Relaxed structures: amorphous SiO2/HfO2 with an oxide layer of 50% Al and 50% Pr

Each slab has the added oxide between SiO2 below and HfO2 above. Learned potentials melted, quenched and relaxed it. DFT then relaxed only its middle, for up to 12 steps.

A slab (Al4Hf24O108Pr4Si24), relaxed in r2SCAN:
164
Lattice="10.5 0 0 0 10.5 0 0 0 29" pbc="T T F"
O 4.016 4.548 5.336
O 9.2 5.596 5.408
O 5.059 8.904 5.417
O 6.581 5.103 5.542
O 1.372 5.433 5.455
O 3.246 7.139 5.516
O 7.426 7.683 5.581
O 5.934 2.507 5.7
O 7.062 10.428 5.654
O 8.515 2.015 5.803
O 2.529 9.743 5.794
Si 2.9 5.617 5.923
O 0.161 3.307 5.976
Si 5.436 4.038 6.008
Si 7.759 6.128 5.99
O 0.315 0.647 6.106
Si 0.003 4.905 6.129
Si 3.629 8.592 6.088
Si 6.535 8.962 6.083
Si 7.073 1.446 6.234
Si 9.963 1.967 6.506
Si 1.467 10.311 6.879
O 2.956 5.472 7.549
O 5.168 4.098 7.623
O 7.894 6.068 7.601
O 0.84 8.974 7.598
O 10.377 5.223 7.728
O 3.792 8.636 7.723
O 6.391 8.9 7.722
O 7.075 1.338 7.852
O 2.117 0.875 7.953
O 9.82 1.981 8.126
O 5.305 6.587 8.082
Si 4.356 5.309 8.347
O 4.625 1.343 8.432
Si 5.158 8.145 8.465
Si 9.157 5.873 8.581
O 9.625 7.38 9.01
Si 10.46 8.75 8.964
Si 3.124 1.322 9.112
O 9.401 10.01 9.064
Si 6.051 1.337 9.179
Si 9.824 1.036 9.453
O 2.574 2.754 9.762
O 4.339 4.931 9.911
O 9.146 4.959 9.883
O 5.234 8.314 10.029
O 6.379 0.067 10.107
O 3.126 0.115 10.219
O 0.718 0.808 10.242
O 1.036 8.775 10.193
O 5.792 2.441 10.417
O 8.991 1.821 10.629
O 6.85 5.333 10.741
Si 1.682 10.131 10.849
Si 6.076 9.277 11.026
Si 5.297 5.228 11.182
Si 8.351 5.192 11.238
Si 2.26 3.2 11.327
O 7.395 8.782 11.727
O 0.748 2.837 11.818
O 2.39 4.766 11.847
Si 5.102 2.478 11.924
O 4.801 6.526 11.856
Si 9.681 2.416 11.985
O 3.472 2.378 12.052
O 8.885 3.903 12.193
O 8.833 6.301 12.304
O 4.939 9.358 12.291
O 5.388 4.054 12.364
O 1.754 10.063 12.421
Al 4.335 7.734 12.931
O 5.697 1.442 12.968
Si 2.134 5.651 13.214
O 2.624 7.238 13.186
O 9.372 1.683 13.345
Al 9.409 5.106 13.547
O 0.589 5.445 13.697
Al 5.32 10.44 13.708
Pr 8.173 8.224 13.766
O 5.591 7.333 14.135
O 3.022 5.092 14.49
Pr 1.66 9.665 14.604
O 9.738 9.671 14.585
O 8.159 5.078 14.69
O 6.648 9.801 14.656
O 4.109 9.665 14.804
Al 9.574 0.904 14.903
Pr 5.908 5 14.872
O 0.765 1.223 15.435
O 4.796 3.047 15.56
O 1.356 7.541 15.847
Hf 5.542 8.518 15.826
O 7.393 7.51 16.085
O 8.631 1.664 16.236
Hf 2.722 6.104 16.191
O 4.486 6.787 16.395
Pr 0.955 2.6 17.162
O 2.828 4.33 17.342
Hf 4.504 2.901 17.403
O 2.21 9.583 17.416
O 6.265 4.197 17.479
O 9.586 9.325 17.628
Hf 7.78 2.627 17.694
O 9.463 3.819 17.694
Hf 0.839 8.143 17.704
O 6.275 9.146 17.685
Hf 8.051 7.951 17.872
O 3.043 1.64 17.983
O 5.905 1.554 17.997
O 9.827 6.762 18.087
O 2.045 6.644 18.187
O 0.667 1.197 18.995
Hf 2.517 0.058 19.07
O 8.109 1.208 19.095
O 7.603 6.428 19.097
Hf 9.473 5.112 19.178
Hf 6.22 10.449 19.167
Hf 2.819 5.197 19.282
Hf 6.033 5.234 19.261
Hf 9.655 10.479 19.29
O 4.453 6.359 19.351
O 4.391 3.791 19.601
O 0.868 4.331 19.64
O 4.354 9.814 19.631
O 7.806 3.907 19.7
O 0.872 9.134 19.684
O 7.886 9.187 19.708
O 2.614 5.144 21.34
O 6.116 5.145 21.339
O 9.614 5.144 21.338
O 6.116 10.395 21.349
O 2.613 10.396 21.351
O 9.612 10.396 21.354
O 2.614 2.615 21.538
O 6.112 2.616 21.539
O 9.612 2.617 21.54
O 2.614 7.87 21.544
O 6.113 7.869 21.543
O 9.614 7.869 21.544
Hf 0.864 3.73 21.821
Hf 4.363 3.729 21.823
Hf 7.862 3.731 21.821
Hf 0.864 8.984 21.836
Hf 4.364 8.982 21.834
Hf 7.863 8.983 21.834
Hf 2.613 1.147 22.933
Hf 6.113 1.145 22.933
Hf 9.612 1.148 22.935
Hf 2.613 6.391 22.926
Hf 6.113 6.392 22.926
Hf 9.613 6.391 22.926
O 0.863 5.096 23.296
O 4.364 5.096 23.296
O 7.866 5.097 23.296
O 4.367 10.348 23.308
O 7.861 10.35 23.31
O 0.864 10.35 23.311
O 0.863 2.292 23.35
O 4.362 2.29 23.354
O 7.861 2.292 23.352
O 0.863 7.536 23.355
O 4.362 7.536 23.355
O 7.861 7.537 23.354

A slab (Al4Hf24O108Pr4Si24), relaxed in r2SCAN:
164
Lattice="10.5 0 0 0 10.5 0 0 0 29" pbc="T T F"
O 4.233 2.712 5.249
O 6.726 3.791 5.179
O 1.91 1.123 5.638
O 9.252 4.657 5.675
O 4.84 5.424 5.843
Si 5.255 3.833 5.864
O 0.233 6.815 5.992
O 0.331 9.541 6.014
Si 3.357 1.663 6.165
Si 7.985 3.82 6.207
O 4.16 0.255 6.393
O 8.288 2.269 6.525
O 8.543 8.26 6.468
Si 10.364 5.351 6.63
Si 10.164 8.204 6.627
Si 1.011 0.326 6.74
O 1.026 4.237 6.773
O 6.202 9.382 6.867
O 4.175 7.852 6.999
Si 4.406 6.244 7.209
Si 4.647 9.438 7.246
O 10.489 1.35 7.445
O 2.946 2.609 7.446
O 5.408 3.419 7.461
Si 7.622 9.087 7.521
O 7.623 4.59 7.597
O 3.037 5.492 7.599
Si 8.918 1.454 7.764
Si 2.288 4.052 7.774
O 8.337 10.475 7.857
O 1.908 10.267 7.964
O 9.9 5.67 8.163
O 10.433 8.205 8.241
O 5.475 5.844 8.417
Si 6.268 4.406 8.45
O 4.267 9.809 8.787
O 7.386 8.302 8.906
O 8.599 2.178 9.161
Si 10.288 6.881 9.168
O 1.956 3.822 9.34
Si 2.788 10.306 9.304
O 6.603 3.736 9.863
O 2.715 1.246 9.987
O 1.151 6.704 10.072
O 9.078 6.966 10.283
O 2.165 9.171 10.269
Si 7.577 7.697 10.375
Si 2.481 2.78 10.498
Si 7.915 2.895 10.45
O 6.365 6.67 10.756
Si 2.168 7.726 10.935
O 3.942 3.294 11.014
O 3.708 7.238 11.089
O 8.906 3.906 11.165
O 7.434 1.702 11.475
O 1.362 2.886 11.643
O 7.648 8.739 11.624
Si 5.082 6.674 11.787
Pr 10.165 5.449 12.104
O 1.335 7.732 12.346
Si 4.482 3.678 12.519
O 4.672 5.307 12.478
O 5.977 3.218 12.884
Si 6.841 1.864 12.989
O 5.7 7.659 12.977
Si 7.333 8.129 13.128
Al 1.748 3.22 13.31
O 8.414 6.931 13.29
O 2.849 9.742 13.274
O 3.444 3.028 13.547
O 1.438 4.933 13.497
O 6.048 0.67 13.708
Si 1.891 8.559 13.68
O 8.085 2.097 14.085
O 9.38 4.719 14.155
O 0.544 2.372 14.348
O 7.282 8.974 14.478
Al 9.412 3.087 14.628
O 2.772 7.576 14.63
O 0.553 8.856 14.619
Pr 4.632 9.155 14.685
Al 8.595 6.104 14.876
O 7.144 5.644 15.558
Pr 1.645 5.793 15.613
Pr 7.362 0.44 15.724
O 4.314 4.639 15.739
O 1.948 0.117 15.994
O 9.788 6.8 15.979
Si 0.697 9.611 16.041
Al 5.581 5.761 16.123
O 9.905 0.131 16.284
Hf 1.084 1.956 16.312
O 9.552 3.06 16.387
O 2.024 3.644 16.355
O 4.994 7.399 16.429
O 5.305 10.369 16.558
Hf 3.834 3.769 17.449
O 0.711 8.802 17.509
O 2.805 1.81 17.722
O 2.942 5.772 17.813
O 5.297 2.293 17.855
O 5.498 5.262 17.903
O 0.39 5.369 17.91
Hf 9.632 7.178 17.941
O 8.522 8.8 18.11
Hf 4.228 0.378 18.158
O 7.877 1.094 18.213
O 0.209 1.905 18.21
O 3.427 8.98 18.157
Hf 9.549 3.851 18.283
Hf 4.325 7.176 18.334
Hf 9.451 10.494 18.348
O 8.385 5.735 18.468
Hf 6.52 2.047 19.446
O 7.965 3.513 19.417
O 2.788 3.763 19.398
Hf 6.699 5.293 19.53
Hf 1.691 5.512 19.496
Hf 1.809 8.937 19.539
Hf 1.729 2.053 19.563
O 2.685 0.279 19.744
O 5.404 0.389 19.805
O 0.257 7.282 19.762
O 5.618 7.008 19.869
O 2.819 7.203 19.874
O 0.135 10.443 19.937
O 5.497 3.732 20.048
O 0.267 3.757 19.958
O 1.43 1.949 21.613
O 6.68 1.952 21.612
O 1.427 5.439 21.614
O 6.679 5.442 21.614
O 1.426 8.94 21.61
O 6.675 8.945 21.609
O 4.152 1.942 21.813
O 9.401 1.943 21.807
O 4.15 5.44 21.814
O 9.4 5.442 21.81
O 4.147 8.938 21.807
O 9.399 8.943 21.801
Hf 0.013 0.193 22.093
Hf 5.261 0.19 22.094
Hf 0.016 3.693 22.097
Hf 5.266 3.692 22.101
Hf 0.013 7.192 22.093
Hf 5.261 7.19 22.096
Hf 2.677 1.939 23.2
Hf 7.928 1.941 23.197
Hf 2.676 5.437 23.202
Hf 7.928 5.442 23.199
Hf 2.675 8.936 23.198
Hf 7.927 8.942 23.193
O 1.379 0.193 23.567
O 3.82 0.184 23.62
O 6.63 0.196 23.566
O 9.072 0.19 23.618
O 1.383 3.692 23.575
O 3.825 3.688 23.626
O 6.634 3.695 23.576
O 9.075 3.69 23.62
O 1.379 7.189 23.569
O 3.821 7.189 23.624
O 6.631 7.196 23.568
O 9.072 7.195 23.619

A slab (Al4Hf24O108Pr4Si24), relaxed in r2SCAN:
164
Lattice="10.5 0 0 0 10.5 0 0 0 30" pbc="T T F"
O 2.177 1.953 5.443
O 4.917 3.121 5.705
O 10.025 1.533 5.861
O 7.594 2.522 5.957
O 1.139 9.95 5.963
O 7.888 10.375 6.09
Si 1.027 1.058 6.221
Si 3.613 2.255 6.216
O 4.228 0.771 6.39
Si 8.544 1.323 6.506
Si 6.32 3.353 6.542
O 6.665 4.953 6.549
O 7.317 7.693 6.487
O 0.892 7.412 6.702
O 9.104 5.886 6.823
O 3.289 8.769 6.841
O 0.946 4.78 7.044
Si 1.653 8.799 7.01
Si 7.544 6.204 7.13
Si 7.343 9.203 7.09
Si 0.102 6.146 7.351
Si 4.272 9.977 7.359
O 3.107 3.1 7.516
O 5.803 9.532 7.482
O 1.308 1.248 7.827
O 6.145 2.661 8.02
Si 2.081 4.221 8.051
O 8.712 1.345 8.15
O 3.034 5.487 8.407
O 8.376 9.32 8.37
O 1.35 9.315 8.552
O 3.615 0.023 8.744
O 7.179 6.339 8.709
Si 2.012 0.276 8.938
O 10.498 6.438 8.931
Si 8.544 0.18 9.274
O 5.117 4.484 9.447
O 1.414 3.659 9.466
Si 5.879 3.114 9.569
O 4.755 6.979 9.564
Si 3.978 5.586 9.727
Si 6.322 7.048 9.888
O 6.44 8.652 9.954
O 9.863 0.044 10.159
O 7.355 0.431 10.344
O 4.977 2.061 10.441
O 1.819 0.693 10.482
Si 10.293 6.428 10.502
O 7.151 3.405 10.577
O 9.864 4.838 10.737
Si 0.584 3.783 10.85
O 9.149 7.462 10.974
Si 6.625 9.694 11.128
Si 0.366 0.725 11.185
O 3.499 5.412 11.222
O 1.156 6.789 11.19
O 0 2.309 11.393
O 6.802 6.572 11.38
O 5.254 10.281 11.789
Si 5.138 1.381 11.891
Si 8.018 7.421 12.132
Si 7.131 3.393 12.2
O 1.369 4.232 12.205
Al 2.18 5.881 12.242
O 7.491 9 12.317
O 6.613 1.825 12.603
O 0.288 10.4 12.566
O 4.064 1.926 12.979
O 8.452 3.772 12.972
O 5.973 4.242 13.021
O 8.483 6.821 13.515
O 2.144 6.81 13.672
Al 4.626 3.441 13.79
Pr 10.481 3.247 13.931
O 3.336 4.481 14.164
Si 0.568 10.401 14.169
O 1.21 1.359 14.458
O 1.686 9.354 14.749
Pr 7.501 5.287 14.832
O 9.652 10.274 14.964
Pr 7.224 0.868 15.07
O 0.786 4.939 15.149
Al 1.606 7.549 15.071
Pr 3.345 0.912 15.274
O 5.214 2.612 15.278
O 6.047 6.925 15.305
O 5.158 9.986 15.31
Si 2.375 4.864 15.395
O 8.66 2.727 15.476
O 2.737 6.331 16.143
O 0.183 7.626 16.166
Hf 5.884 8.472 16.331
O 2.565 3.534 16.381
O 7.632 9.381 16.364
Hf 9.682 9.326 16.828
O 6.836 4.272 16.993
O 9.306 5.091 17.242
Hf 5.286 3.083 17.327
O 3.782 1.488 17.428
O 6.969 1.692 17.381
Hf 8.58 3.259 17.383
O 0.073 2.564 17.653
O 0.684 10.354 17.681
Al 1.647 3.345 17.893
Hf 0.083 6.401 17.911
O 4.956 7.68 18.001
O 9.104 7.84 18.146
O 4.339 4.579 18.163
Hf 3.392 6.247 18.17
O 1.81 7.656 18.246
O 1.58 5.032 18.417
O 8.786 10.435 18.597
O 5.404 10.238 18.83
Hf 10.453 1.079 19.124
Hf 7.059 0.864 19.31
Hf 3.779 0.952 19.315
O 1.95 2.26 19.36
O 5.373 2.336 19.434
O 8.69 2.423 19.412
Hf 5.427 8.36 19.902
Hf 1.696 8.453 20.023
Hf 8.799 8.484 20.001
O 3.294 9.617 20.025
O 10.497 6.844 20.074
O 3.589 6.882 20.13
O 7.013 7.02 20.129
O 0.08 9.594 20.236
O 7.128 9.542 20.363
O 0.058 4.17 21.017
O 3.551 4.184 21.036
O 7.062 4.197 21.021
O 0.055 1.645 21.207
O 7.059 1.646 21.259
O 3.599 1.674 21.264
Hf 1.808 3.197 21.44
Hf 8.798 3.204 21.45
Hf 5.313 3.225 21.455
O 5.29 7.627 21.849
O 1.788 7.627 21.855
O 8.802 7.623 21.854
Hf 0.059 6.09 22.053
Hf 3.559 6.093 22.052
Hf 7.064 6.091 22.051
O 5.309 5.107 22.549
O 1.793 10.198 22.531
O 5.298 10.199 22.52
O 8.793 10.194 22.534
O 1.808 5.104 22.55
O 8.808 5.1 22.559
Hf 0.038 0.796 23.079
Hf 3.54 0.799 23.069
Hf 7.041 0.798 23.08
O 1.798 2.134 23.234
O 5.297 2.134 23.236
O 8.799 2.13 23.252
Hf 1.795 8.53 23.66
Hf 5.296 8.535 23.655
Hf 8.799 8.526 23.662
O 0.05 7.276 23.798
O 3.549 7.279 23.792
O 7.049 7.281 23.789
O 0.045 9.716 24.38
O 3.551 9.721 24.372
O 7.038 9.719 24.38

A slab (Al4Hf24O108Pr4Si24), relaxed in r2SCAN:
164
Lattice="10.5 0 0 0 10.5 0 0 0 29" pbc="T T F"
O 7.251 0.693 5.33
O 4.544 0.043 5.414
O 0.292 7.362 5.361
O 9.718 9.804 5.446
O 1.915 9.595 5.485
O 3.735 7.748 5.555
O 5.562 2.706 5.803
O 0.119 4.393 5.778
Si 0.486 8.895 5.93
Si 3.477 9.357 5.936
Si 5.759 1.071 5.967
Si 8.717 0.44 6.062
O 9.642 1.796 6.06
O 4.323 5.068 6.06
Si 0.344 5.976 6.257
Si 3.5 6.407 6.517
Si 5.507 4.121 6.676
O 1.92 6.02 6.735
Si 10.071 3.192 6.772
O 6.832 5.11 6.807
O 9.479 6.137 7.187
O 8.721 3.647 7.537
O 8.28 10.356 7.533
O 5.866 0.78 7.563
O 0.529 8.757 7.564
O 3.595 9.379 7.564
Si 8.234 5.179 7.674
O 4.152 6.838 7.944
O 6.113 8.684 7.95
O 0.654 3.058 7.989
O 5.189 3.599 8.184
Si 6.819 10.139 8.216
Si 4.563 8.34 8.368
O 0.574 0.648 8.56
Si 0.458 9.596 8.936
Si 0.542 2.103 9.291
O 7.984 5.35 9.263
O 9.53 9.246 9.633
Si 5.218 4.086 9.71
O 6.908 10.386 9.766
O 5.524 5.668 9.86
O 4.393 8.748 9.939
O 3.699 3.741 10.128
O 7.476 7.673 10.062
O 9.824 2.533 10.243
O 1.491 9.18 10.155
O 4.037 0.933 10.315
Si 7.017 6.152 10.295
O 1.756 2.071 10.368
Si 3.289 2.318 10.718
O 6.177 3.202 10.674
Si 8.796 8.346 10.752
Si 4.318 9.974 10.99
O 0.26 4.794 11.265
Si 7.126 10.401 11.351
O 9.762 7.335 11.455
Si 9.915 3.469 11.613
O 7.8 1.297 11.656
Si 1.616 8.947 11.778
Si 7.113 2.725 11.934
O 7.038 5.888 11.874
O 8.149 9.297 11.904
O 5.63 10.134 11.92
O 8.356 3.74 12.05
Al 0.407 6.266 12.14
O 3.139 9.634 12.1
O 3.446 2.525 12.328
O 1.786 7.412 12.289
O 0.687 9.791 12.8
O 0.058 2.762 12.893
O 6.237 2.403 13.235
Si 6.148 5.933 13.236
O 5.056 4.679 13.261
O 5.273 7.251 13.299
Si 3.9 3.606 13.547
Pr 1.598 1.416 13.607
O 2.515 4.388 13.847
O 10.42 5.881 13.832
O 7.251 5.794 14.417
Pr 3.764 8.377 14.386
Al 5.516 1.469 14.49
O 5.169 10.224 14.634
O 4.028 2.444 14.701
Al 8.906 5.82 14.826
O 9.748 0.956 15.218
Hf 1.145 4.852 15.165
Pr 0.014 9.364 15.238
O 2.176 10.205 15.218
O 1.2 2.835 15.718
O 9.519 4.39 15.693
O 2.276 6.534 15.722
O 6.476 1.375 15.927
O 9.466 7.13 15.968
Al 5.973 9.907 16.196
O 5.705 8.107 16.27
Hf 9.661 2.491 16.4
Pr 2.497 1.267 17.14
O 7.366 10.12 17.369
O 0.607 10.199 17.378
O 4.687 10.467 17.443
O 0.896 5.083 17.454
O 4.363 5.35 17.542
O 4.53 2.607 17.582
O 7.982 2.845 17.744
Hf 2.561 6.41 17.713
O 7.678 5.861 17.759
Hf 9.708 6.492 17.829
Hf 5.808 6.811 17.77
Hf 6.227 1.629 17.893
O 0.165 2.436 18.136
O 1.006 7.554 18.323
O 3.837 7.822 18.259
O 9.206 8.103 18.883
Hf 4.316 3.934 19.099
Hf 7.613 4.301 19.139
Hf 0.579 9.397 19.092
O 2.6 2.803 19.22
Hf 0.957 3.876 19.189
O 6.181 8.207 19.165
Hf 4.426 9.465 19.161
Hf 7.802 9.484 19.168
O 6.108 2.973 19.486
O 9.57 5.089 19.509
O 2.519 10.266 19.465
O 6.079 0.269 19.642
O 2.543 5.356 19.568
O 5.943 5.462 19.622
O 9.483 0.084 19.687
O 0.779 4.19 21.285
O 4.278 4.188 21.283
O 7.775 4.191 21.286
O 0.78 9.441 21.282
O 4.277 9.437 21.284
O 7.776 9.44 21.281
O 0.779 1.467 21.478
O 4.277 1.464 21.478
O 7.777 1.466 21.477
O 0.777 6.715 21.476
O 4.277 6.713 21.478
O 7.777 6.715 21.477
Hf 2.527 0.35 21.769
Hf 6.027 0.35 21.768
Hf 9.527 0.353 21.765
Hf 2.526 5.599 21.766
Hf 6.026 5.599 21.769
Hf 9.526 5.601 21.769
Hf 0.779 2.936 22.869
Hf 4.278 2.934 22.867
Hf 7.778 2.935 22.869
Hf 0.778 8.186 22.865
Hf 4.278 8.183 22.867
Hf 7.778 8.186 22.865
O 2.528 4.226 23.24
O 6.025 4.226 23.241
O 9.527 4.229 23.242
O 2.527 9.476 23.241
O 6.028 9.476 23.24
O 9.527 9.479 23.235
O 2.527 1.786 23.296
O 6.028 1.785 23.294
O 9.527 1.787 23.293
O 2.526 7.035 23.291
O 6.027 7.035 23.294
O 9.527 7.038 23.293

A slab (Al4Hf24O108Pr4Si24), relaxed in r2SCAN:
164
Lattice="10.5 0 0 0 10.5 0 0 0 29" pbc="T T F"
O 6.674 5.241 5.25
O 9.338 4.465 5.391
O 5.724 2.921 5.495
O 8.583 6.984 5.48
O 5.652 0.36 5.624
O 3.814 4.537 5.705
O 0.122 8.522 5.722
O 7.84 9.416 5.718
O 0.932 2.723 5.767
Si 5.435 4.437 5.949
Si 8.158 5.497 5.88
O 5.369 8.294 5.87
O 1.144 0.239 5.965
O 3.397 1.702 6.058
O 3.029 6.829 6.087
Si 9.041 8.372 6.136
Si 5.002 1.686 6.24
Si 0.051 3.935 6.345
Si 6.322 9.556 6.284
Si 1.845 1.586 6.467
O 1.177 5.092 6.567
O 2.973 9.179 6.612
Si 1.333 9.261 6.569
Si 2.759 5.348 6.668
Si 4.019 7.942 6.702
O 5.596 4.886 7.511
O 8.157 5.403 7.507
O 9.838 3.473 7.739
O 5.412 1.902 7.786
O 8.956 8.503 7.758
O 6.14 9.698 7.902
O 1.737 1.59 8.087
O 4.577 7.365 8.139
O 0.969 8.95 8.125
O 3.217 5.222 8.251
Si 8.679 4.283 8.558
Si 4.744 5.787 8.564
O 9.903 0.354 8.82
Si 9.995 9.21 8.77
O 7.448 3.324 9.016
Si 6.141 2.349 9.153
Si 0.788 1.196 9.322
Si 5.971 9.889 9.525
O 6.672 0.909 9.74
O 9.414 4.781 9.881
O 5.403 5.748 9.992
O 4.485 9.625 10.093
O 0.309 2.533 10.15
O 1.5 0.113 10.293
O 5.197 2.933 10.308
O 10.103 8.656 10.265
O 6.994 9.114 10.574
Si 0.135 4.119 10.755
O 1.33 5.182 10.776
Si 0.66 9.503 11.223
Pr 8.654 1.444 11.394
O 3.645 6.804 11.537
Al 3.712 8.818 11.523
Si 5.116 6.005 11.587
O 1.846 8.393 11.622
Si 5.462 3.192 11.935
Al 1.921 6.436 11.86
O 6.58 6.391 12.121
O 10.07 3.777 12.23
Si 6.535 9.096 12.169
O 10.301 10.378 12.21
O 7.037 3.082 12.263
O 4.734 4.594 12.258
O 5.149 8.386 12.447
O 6.196 0.162 12.555
O 9.116 6.389 12.733
O 4.556 2.13 12.766
O 3.46 10.224 12.817
O 7.7 8.534 13.133
Si 4.791 0.63 13.259
Si 7.68 6.829 13.273
Al 10.158 5.183 13.379
O 1.265 5.965 13.41
O 8.517 1.269 13.489
Hf 8.103 3.029 14.376
O 0.594 8.975 14.462
Hf 2.172 9.971 14.546
O 7.275 6.407 14.727
O 9.421 4.496 14.801
O 4.857 0.55 14.885
Pr 9.107 10.012 15.016
O 6.379 3.583 15.052
O 1.687 1.203 15.228
O 3.599 4.927 15.503
Pr 1.964 6.403 15.764
O 8.621 1.843 15.856
O 2.856 8.683 15.857
Si 5.651 0.43 16.334
O 6.99 10.059 16.269
Hf 4.931 3.877 16.369
O 8.817 8.112 16.552
Al 1.867 1.862 16.834
Pr 8.211 5.843 16.752
O 6.001 1.858 17.065
O 3.379 2.777 17.296
O 0.221 6.317 17.322
O 4.583 10.238 17.365
O 0.805 3.084 17.482
O 5.775 5.212 17.544
O 9.493 0.104 17.605
O 1.844 0.282 17.74
Hf 8.093 1.705 17.745
O 3.411 7.012 17.799
Hf 2.941 8.99 17.883
O 8.531 3.607 17.95
Hf 8.053 8.973 18.104
O 6.761 7.518 18.465
O 7.077 0.202 18.9
Hf 5.019 6.552 18.893
Hf 10.245 3.549 19.127
O 1.354 8.648 19.067
Hf 0.334 0.113 19.187
Hf 2.773 3.344 19.198
Hf 0.476 6.686 19.237
Hf 5.193 0.202 19.316
O 1.443 4.907 19.387
O 9.314 1.7 19.595
O 9.365 8.754 19.619
O 4.231 8.883 19.554
O 4.119 1.779 19.706
O 1.367 1.967 19.669
O 4.045 5.002 19.694
O 9.419 5.423 19.662
O 0.078 3.486 21.33
O 5.327 3.472 21.324
O 0.086 6.992 21.341
O 5.335 6.968 21.332
O 0.085 10.478 21.333
O 5.333 10.469 21.329
O 2.798 3.475 21.517
O 8.05 3.482 21.524
O 2.804 6.978 21.529
O 8.056 6.98 21.536
O 2.804 10.476 21.526
O 8.054 10.476 21.529
Hf 3.914 1.726 21.806
Hf 9.164 1.731 21.81
Hf 3.918 5.225 21.807
Hf 9.168 5.23 21.82
Hf 3.919 8.726 21.812
Hf 9.172 8.731 21.824
Hf 1.33 3.479 22.913
Hf 6.576 3.475 22.912
Hf 1.336 6.98 22.924
Hf 6.581 6.973 22.92
Hf 1.33 10.479 22.918
Hf 6.58 10.474 22.917
O 0.03 1.738 23.284
O 2.474 1.73 23.335
O 5.279 1.726 23.282
O 7.721 1.727 23.335
O 0.037 5.234 23.294
O 2.48 5.225 23.335
O 5.283 5.218 23.285
O 7.726 5.223 23.345
O 0.036 8.738 23.304
O 2.479 8.731 23.341
O 5.284 8.722 23.29
O 7.726 8.727 23.346

A slab (Al4Hf24O108Pr4Si24), relaxed in r2SCAN:
164
Lattice="10.5 0 0 0 10.5 0 0 0 29" pbc="T T F"
O 9.456 5.36 5.263
O 6.75 5.894 5.285
O 4.896 7.964 5.259
O 4.37 0.25 5.559
O 1.628 4.806 5.645
O 0.571 7.324 5.559
O 4.18 5.397 5.717
O 2.514 9.02 5.661
Si 5.356 6.507 5.878
O 6.089 2.103 6.026
O 3.513 2.834 6.004
Si 0.357 5.767 5.998
Si 4.083 9.208 5.983
O 0.042 10.028 6.013
Si 8.049 5.33 6.09
Si 1.043 8.726 6.22
Si 3.06 4.377 6.318
Si 4.574 1.642 6.377
O 7.927 3.803 6.598
O 8.487 1.21 6.795
Si 7.349 2.369 7.007
Si 9.803 0.37 7.217
O 8.207 6.273 7.41
O 5.62 6.753 7.461
O 0.142 5.611 7.619
O 4.476 9.098 7.564
O 1.114 8.47 7.812
O 0.369 1.413 7.922
O 2.906 4.525 7.941
O 4.504 1.344 7.982
O 9.441 9.755 8.346
Si 4.758 7.742 8.398
O 6.78 2.412 8.543
Si 9.351 6.058 8.524
O 3.315 7.041 8.564
Si 0.017 8.71 8.97
Si 5.472 1.731 9.208
Si 2.827 5.613 9.177
O 9.616 7.425 9.297
Si 0.926 1.721 9.397
O 1.047 3.281 9.476
O 9.338 4.872 9.631
O 5.529 8.024 9.794
O 2.178 0.744 9.879
O 1.385 5.692 9.962
O 5.975 0.502 10.111
O 4.722 2.78 10.177
Si 0.309 4.491 10.267
O 3.857 5.36 10.397
O 0.738 9.066 10.353
O 0.016 1.133 10.709
Si 1.191 10.466 10.956
Si 5.952 8.075 11.356
O 7.505 7.761 11.641
Si 6.355 0.467 11.711
Si 4.653 2.874 11.786
O 0.07 4.021 11.768
O 7.876 0.73 12.038
Si 4.118 5.608 11.982
O 5.671 9.507 12.113
O 4.971 7.025 12.168
O 3.123 2.628 12.297
O 5.121 4.337 12.317
O 5.539 1.695 12.435
O 1.526 10.229 12.483
Pr 9.402 2.181 12.894
O 2.904 5.711 12.989
O 9.687 7.041 13.057
Si 8.2 7.611 13.154
Pr 0.618 5.428 13.642
Si 2.852 2.187 13.834
Si 2.26 9.948 13.905
O 1.21 2.159 13.998
O 7.152 6.649 13.958
O 8.173 9.036 13.979
O 3.355 0.625 14.058
O 9.192 4.006 14.239
O 2.65 8.431 14.188
Pr 4.894 7.522 14.75
O 3.539 3.124 14.908
O 1.214 10.161 15.164
O 9.389 0.979 15.264
Al 0.584 1.31 15.427
Pr 7.629 5.006 15.478
O 5.198 5.511 15.605
O 0.712 6.416 15.763
Hf 8.176 9.794 15.783
Al 4.574 3.945 16.017
O 6.595 0.455 16.131
Hf 1.361 8.165 16.07
O 6.181 3.203 16.272
O 6.747 8.106 16.282
O 3.244 7.857 16.704
O 9.711 8.584 16.71
O 1.024 2.354 16.752
Hf 6.561 1.78 17.569
O 3.734 3.85 17.588
O 8.415 0.451 17.843
O 8.096 5.878 17.767
Hf 6.394 7.337 18.044
O 1.165 0.409 18.091
O 4.515 1.307 18.068
O 8.407 3.073 18.12
Hf 10.03 1.858 18.171
O 1.265 7.858 18.212
Hf 2.591 2.282 18.343
O 4.601 6.426 18.336
Hf 9.745 7.335 18.348
Al 3.054 7.343 18.439
O 5.835 9.093 18.699
O 8.006 8.057 19.021
O 0.655 3.254 19.066
O 6.176 3.573 19.162
Hf 7.924 4.635 19.398
Hf 4.538 4.707 19.4
O 3.229 8.828 19.453
Hf 4.643 10.369 19.499
Hf 1.361 9.667 19.56
Hf 8.222 9.975 19.568
O 10.058 5.713 19.748
O 2.591 6.045 19.776
O 10.041 8.828 19.758
O 6.522 0.77 19.941
O 2.916 3.55 19.91
Al 1.334 4.681 19.86
O 2.796 0.845 19.988
O 9.791 0.9 19.992
O 6.474 5.986 19.963
O 1.157 4.878 21.612
O 4.664 4.879 21.614
O 8.158 4.875 21.616
O 1.157 10.128 21.612
O 4.667 10.128 21.613
O 8.158 10.126 21.616
O 1.156 2.151 21.805
O 4.659 2.153 21.806
O 8.156 2.151 21.812
O 1.159 7.403 21.804
O 4.661 7.403 21.808
O 8.159 7.402 21.81
Hf 2.909 1.039 22.096
Hf 6.408 1.036 22.101
Hf 9.906 1.036 22.098
Hf 2.909 6.289 22.096
Hf 6.41 6.286 22.099
Hf 9.908 6.287 22.097
Hf 1.158 3.623 23.194
Hf 4.659 3.622 23.196
Hf 8.157 3.622 23.199
Hf 1.16 8.873 23.194
Hf 4.662 8.873 23.196
Hf 8.161 8.871 23.199
O 2.906 2.475 23.62
O 6.405 2.472 23.626
O 9.909 2.474 23.623
O 2.907 4.915 23.566
O 6.408 4.913 23.573
O 9.907 4.915 23.57
O 2.909 7.725 23.621
O 6.41 7.721 23.625
O 9.912 7.724 23.622
O 2.91 10.165 23.564
O 6.409 10.162 23.575
O 9.909 10.164 23.571
